Relaxed structures from a DFT study of C2 adsorbed on Mo/N-terminated β-Mo2N(001)

They can include metastable forms and reference structures, such as a clean host or a free molecule. Learned potentials proposed many of the starting structures, and made any amorphous part.

A slab (C2Mo72N36), relaxed in rev-vdW-DF2 with the first 72 atoms held:
110
Lattice="12.0037 0 0 -3.0009 9.0027 0 0 0 25" pbc="T T F"
Mo 1.511 1.5 6
Mo 7.512 1.5 6
Mo -1.49 4.501 6
Mo 4.511 4.501 6
Mo 1.51 7.502 6
Mo 7.512 7.502 6
N 0.01 0 6.094
N 6.012 0 6.094
N 3.011 3.001 6.094
N 9.013 3.001 6.094
N 0.01 6.002 6.094
N 6.012 6.002 6.094
Mo 4.511 1.5 6.188
Mo 10.513 1.5 6.188
Mo 1.511 4.501 6.188
Mo 7.512 4.501 6.188
Mo -1.49 7.502 6.188
Mo 4.511 7.502 6.188
Mo 3.011 0 7.997
Mo 9.013 0 7.997
Mo 0.01 3.001 7.997
Mo 6.012 3.001 7.997
Mo 3.011 6.002 7.997
Mo 9.013 6.002 7.997
N 1.511 1.5 8.091
N 7.512 1.5 8.091
N -1.49 4.501 8.091
N 4.511 4.501 8.091
N 1.51 7.502 8.091
N 7.512 7.502 8.091
Mo 0.01 0 8.185
Mo 6.012 0 8.185
Mo 3.011 3.001 8.185
Mo 9.013 3.001 8.185
Mo 0.01 6.002 8.185
Mo 6.012 6.002 8.185
Mo 4.511 1.5 9.993
Mo 10.513 1.5 9.993
Mo 1.511 4.501 9.993
Mo 7.512 4.501 9.993
Mo -1.49 7.502 9.993
Mo 4.511 7.502 9.993
N 3.011 0 10.088
N 9.013 0 10.088
N 0.01 3.001 10.088
N 6.012 3.001 10.088
N 3.011 6.002 10.088
N 9.013 6.002 10.088
Mo 1.511 1.5 10.182
Mo 7.512 1.5 10.182
Mo -1.49 4.501 10.182
Mo 4.511 4.501 10.182
Mo 1.51 7.502 10.182
Mo 7.512 7.502 10.182
Mo 0.01 0 11.99
Mo 6.012 0 11.99
Mo 3.011 3.001 11.99
Mo 9.013 3.001 11.99
Mo 0.01 6.002 11.99
Mo 6.012 6.002 11.99
N 4.511 1.5 12.084
N 10.513 1.5 12.084
N 1.511 4.501 12.084
N 7.512 4.501 12.084
N -1.49 7.502 12.084
N 4.511 7.502 12.084
Mo 3.011 0 12.178
Mo 9.013 0 12.178
Mo 0.01 3.001 12.178
Mo 6.012 3.001 12.178
Mo 3.011 6.002 12.178
Mo 9.013 6.002 12.178
N 6.007 0.011 14.054
N 3.014 3.002 14.058
N 9.021 2.994 14.079
N 0.008 5.999 14.058
N 6.004 6.008 14.08
N -2.984 8.991 14.054
Mo 4.436 1.433 14.239
Mo 1.526 1.486 14.152
Mo 7.524 1.514 14.164
Mo 4.523 4.51 14.166
Mo 7.512 4.502 14.185
Mo 10.504 4.489 14.165
Mo 1.499 7.513 14.152
Mo 7.504 7.486 14.163
Mo -1.414 7.57 14.239
Mo 10.493 1.489 14.266
Mo 1.511 4.502 14.259
Mo 4.531 7.513 14.267
Mo 0.016 0.043 16.044
Mo 3.011 -0.001 15.988
Mo 9.014 0 15.991
Mo 0.011 2.999 15.983
Mo 6.005 3.003 16.03
Mo 3.011 6.002 15.983
Mo 9.02 5.999 16.03
Mo 3.003 8.962 16.044
Mo 2.963 2.988 16.051
Mo 8.845 3.156 16.108
Mo 6.179 5.845 16.109
Mo 0.056 6.017 16.051
N 7.508 1.425 16.293
N -1.402 4.488 16.287
N 4.424 4.513 16.288
N 7.518 7.576 16.293
N 1.519 1.485 16.351
N 1.503 7.517 16.351
C 7.042 4.038 17.443
C 7.983 4.964 17.442

A slab (C2Mo72N36), relaxed in rev-vdW-DF2 with the first 72 atoms held:
110
Lattice="12.0037 0 0 -3.0009 9.0027 0 0 0 25" pbc="T T F"
Mo 1.511 1.5 6
Mo 7.512 1.5 6
Mo -1.49 4.501 6
Mo 4.511 4.501 6
Mo 1.51 7.502 6
Mo 7.512 7.502 6
N 0.01 0 6.094
N 6.012 0 6.094
N 3.011 3.001 6.094
N 9.013 3.001 6.094
N 0.01 6.002 6.094
N 6.012 6.002 6.094
Mo 4.511 1.5 6.188
Mo 10.513 1.5 6.188
Mo 1.511 4.501 6.188
Mo 7.512 4.501 6.188
Mo -1.49 7.502 6.188
Mo 4.511 7.502 6.188
Mo 3.011 0 7.997
Mo 9.013 0 7.997
Mo 0.01 3.001 7.997
Mo 6.012 3.001 7.997
Mo 3.011 6.002 7.997
Mo 9.013 6.002 7.997
N 1.511 1.5 8.091
N 7.512 1.5 8.091
N -1.49 4.501 8.091
N 4.511 4.501 8.091
N 1.51 7.502 8.091
N 7.512 7.502 8.091
Mo 0.01 0 8.185
Mo 6.012 0 8.185
Mo 3.011 3.001 8.185
Mo 9.013 3.001 8.185
Mo 0.01 6.002 8.185
Mo 6.012 6.002 8.185
Mo 4.511 1.5 9.993
Mo 10.513 1.5 9.993
Mo 1.511 4.501 9.993
Mo 7.512 4.501 9.993
Mo -1.49 7.502 9.993
Mo 4.511 7.502 9.993
N 3.011 0 10.088
N 9.013 0 10.088
N 0.01 3.001 10.088
N 6.012 3.001 10.088
N 3.011 6.002 10.088
N 9.013 6.002 10.088
Mo 1.511 1.5 10.182
Mo 7.512 1.5 10.182
Mo -1.49 4.501 10.182
Mo 4.511 4.501 10.182
Mo 1.51 7.502 10.182
Mo 7.512 7.502 10.182
Mo 0.01 0 11.99
Mo 6.012 0 11.99
Mo 3.011 3.001 11.99
Mo 9.013 3.001 11.99
Mo 0.01 6.002 11.99
Mo 6.012 6.002 11.99
N 4.511 1.5 12.084
N 10.513 1.5 12.084
N 1.511 4.501 12.084
N 7.512 4.501 12.084
N -1.49 7.502 12.084
N 4.511 7.502 12.084
Mo 3.011 0 12.178
Mo 9.013 0 12.178
Mo 0.01 3.001 12.178
Mo 6.012 3.001 12.178
Mo 3.011 6.002 12.178
Mo 9.013 6.002 12.178
N 9.023 2.989 14.04
N 6.001 6.014 14.04
N 5.993 0.02 14.057
N 3.012 3.007 14.06
N 0.009 5.996 14.06
N -2.973 8.984 14.057
Mo 1.519 1.494 14.157
Mo 7.494 1.543 14.169
Mo 10.528 1.475 14.241
Mo 4.539 4.499 14.176
Mo 7.512 4.501 14.225
Mo 10.485 4.505 14.175
Mo 1.502 7.509 14.156
Mo 4.496 7.528 14.242
Mo 7.531 7.459 14.169
Mo 4.492 1.495 14.261
Mo 1.511 4.502 14.27
Mo -1.47 7.509 14.26
Mo 3.011 0 15.981
Mo 9.013 0 15.977
Mo 0.029 2.978 15.982
Mo 2.992 6.025 15.983
Mo 0.018 0.02 16.052
Mo 2.993 2.988 16.057
Mo 8.997 3.011 16.111
Mo 6.139 3.143 16.097
Mo 8.886 5.861 16.097
Mo 0.026 6.016 16.057
Mo 6.028 5.991 16.111
Mo 3.003 8.983 16.052
N 7.503 1.441 16.291
N -1.408 4.484 16.291
N 4.429 4.519 16.292
N 7.521 7.562 16.29
N 1.525 1.483 16.352
N 1.496 7.52 16.352
C 7.977 4.045 17.565
C 7.05 4.959 17.566
